Relaxed surfaces of CoPt3 (R-3m)

Miller indices refer to the conventional cell with roughly a = 2.7 Å, c = 26.9 Å. A slab's termination, or an adsorbate's site, needn't be the most stable one. Unless it was free, the lattice is the bulk crystal's, which may come from another functional.

A (0001) slab (2 Co and 6 Pt atoms, net moment 5.9 μB), relaxed in r2SCAN with the first 3 atoms held:
8
Lattice="2.7261 0 0 -1.3631 2.3609 0 0 0 29.7495" pbc="T T F"
Pt 0 0 13.669
Pt 0 1.574 16.081
Co 1.363 0.787 18.154
Pt 0 0 7.109
Co 0 1.574 9.184
Pt 1.363 0.787 11.26
Pt 0 0 20.205
Pt 0 1.574 22.619
